Relaxed point defects in CaBiMgTaO6 (Pc)

Each is one defect in a periodic cell, named by the atoms that it adds and removes. Nearby atoms may have rearranged, and its site needn't be the most stable one. Unless it was free, the lattice is the bulk crystal's, which may come from another functional.

Bi in place of one Ta atom (Bi9Ca8Mg8O48Ta7, charge -2), loosely relaxed in r2SCAN:
80
Lattice="-10.9417 0 -0.0144 -5.4542 5.685 7.849 5.4542 5.685 -7.849" pbc="T T T"
O -4.006 5.272 -6.515
O 1.646 5.379 -6.299
Bi -2.755 7.053 -5.936
O -6.718 5.949 -5.493
O -0.946 5.813 -5.253
Bi -5.529 7.422 -4.12
Ca 2.748 4.568 -3.975
O -4.938 4.145 -3.928
Ca -2.637 4.589 -3.874
O 2.068 6.825 -3.948
Bi -0.1 7.23 -3.888
O 0.49 4.015 -3.819
O -3.46 6.845 -3.766
O -7.07 3.148 -2.513
O -6.609 5.881 -2.362
O -1.089 5.936 -2.345
O -7.202 8.866 -2.288
O -1.749 8.907 -2.304
O -1.713 3.218 -2.225
Ta -5.527 4.284 -2.09
Mg -2.798 1.445 -1.973
Mg -8.261 1.469 -2.009
Mg -8.257 7.07 -1.97
Ta -5.588 9.906 -1.968
Ta 0.034 4.209 -1.923
Mg -2.813 7.116 -1.916
O -4.466 2.635 -1.595
O -9.455 5.429 -1.593
O 0.965 8.33 -1.552
O 0.965 2.569 -1.529
O -3.904 5.382 -1.527
O -4.506 8.352 -1.452
O -7.562 1.816 -0.202
Ca -5.401 1.131 -0.071
Bi -2.838 3.998 -0.106
O -5.969 4.461 -0.072
Bi -8.405 9.677 -0.085
Bi -2.867 9.733 -0.083
O -0.671 10.154 -0.078
Ca -0.006 1.065 0.008
O -0.63 4.503 -0.016
Ca -10.895 6.766 -0.041
Ca -5.469 6.758 0.012
O -7.767 7.154 0.035
O -6.122 10.23 -0.042
O -2.321 1.52 0.052
O -2.254 7.242 0.051
Bi -8.08 3.977 0.174
O -3.805 5.429 1.539
O -4.476 2.452 1.644
O -9.346 5.466 1.647
O -9.907 8.167 1.573
O -4.422 8.164 1.623
O -10.211 2.467 1.696
Ta -2.825 1.432 1.929
Ta -8.275 7.129 1.923
Ta -2.782 7.107 1.917
Mg -11.032 9.904 1.926
Mg -11.034 4.283 1.956
Mg -5.467 4.279 1.981
Mg -5.491 9.888 1.96
O -7.283 3.464 2.197
O -6.588 6.068 2.297
O -1.855 3.061 2.405
O -12.147 5.967 2.396
O -7.218 8.747 2.372
O -1.717 8.708 2.387
Ca -13.656 4.607 3.933
Ca -8.23 4.623 3.914
O -8.755 6.923 3.891
O -3.355 6.898 3.876
Bi -11.042 7.356 3.889
Bi -5.575 7.353 3.882
O -10.501 4.103 3.992
O -5.01 4.233 3.968
O -12.037 5.927 5.409
O -6.581 5.957 5.489
Ta -5.554 4.257 5.819
O -14.855 5.383 6.263
O -9.403 5.404 6.275

Bi in place of one Ta atom (Bi9Ca8Mg8O48Ta7, charge -1, atomic moments summing to 0.9 μB), loosely relaxed in r2SCAN:
80
Lattice="-10.9417 0 -0.0144 -5.4542 5.685 7.849 5.4542 5.685 -7.849" pbc="T T T"
O -3.935 5.313 -6.456
O 1.629 5.392 -6.301
O -6.713 5.947 -5.49
O -1.035 5.876 -5.337
Bi -5.582 7.403 -4.1
Ca 2.74 4.552 -3.964
O -4.961 4.142 -3.917
Ca -2.654 4.572 -3.89
O 2.069 6.822 -3.948
Bi -0.089 7.259 -3.883
O 0.447 4.074 -3.841
O -3.434 6.847 -3.83
O -7.092 3.146 -2.441
O -6.609 5.888 -2.375
O -1.085 5.949 -2.351
O -7.193 8.865 -2.286
O -1.736 8.905 -2.301
O -1.721 3.226 -2.219
Ta -5.53 4.281 -2.074
Mg -2.798 1.445 -1.976
Mg -8.271 1.451 -1.998
Mg -8.258 7.07 -1.969
Ta -5.565 9.906 -1.979
Ta 0.019 4.219 -1.934
Mg -2.803 7.121 -1.93
O -4.466 2.643 -1.576
O 0.969 2.584 -1.551
O -9.434 5.411 -1.572
O 0.968 8.318 -1.573
O -3.908 5.392 -1.547
O -4.488 8.348 -1.473
Ca -5.407 1.119 -0.065
O -7.618 1.742 -0.126
Bi -2.837 4.006 -0.113
O -6 4.477 -0.06
Bi -8.368 9.672 -0.094
Bi -2.85 9.721 -0.075
O -0.636 10.156 -0.065
Ca -0.011 1.074 -0.018
O -0.625 4.497 -0.019
Ca -10.902 6.776 -0.043
Ca -5.456 6.772 0.012
O -7.758 7.164 0.036
O -2.26 7.249 0.05
O -6.116 10.208 -0.048
O -2.319 1.522 0.051
Bi -8.128 4.022 0.13
O -3.809 5.432 1.541
O -4.465 2.461 1.643
O -9.326 5.449 1.617
O -9.893 8.18 1.572
O -4.424 8.168 1.64
O -10.166 2.447 1.691
Bi -8.237 1.406 1.925
Ta -2.828 1.428 1.924
Ta -8.274 7.134 1.925
Ta -2.782 7.107 1.916
Mg -11.016 9.913 1.937
Mg -5.509 9.905 1.949
Mg -11.026 4.281 1.957
Mg -5.473 4.272 1.975
O -7.299 3.388 2.211
O -6.608 6.035 2.32
O -1.814 3.036 2.416
O -12.14 5.965 2.394
O -7.206 8.736 2.373
O -1.713 8.706 2.393
Ca -13.652 4.598 3.924
Ca -8.22 4.628 3.924
O -8.775 6.92 3.885
O -3.349 6.893 3.879
Bi -11.063 7.348 3.898
Bi -5.56 7.35 3.863
O -10.497 4.104 3.983
O -5.012 4.202 3.966
O -12.031 5.931 5.432
O -6.568 5.959 5.49
Ta -5.542 4.258 5.821
O -14.849 5.38 6.268
O -9.392 5.399 6.276
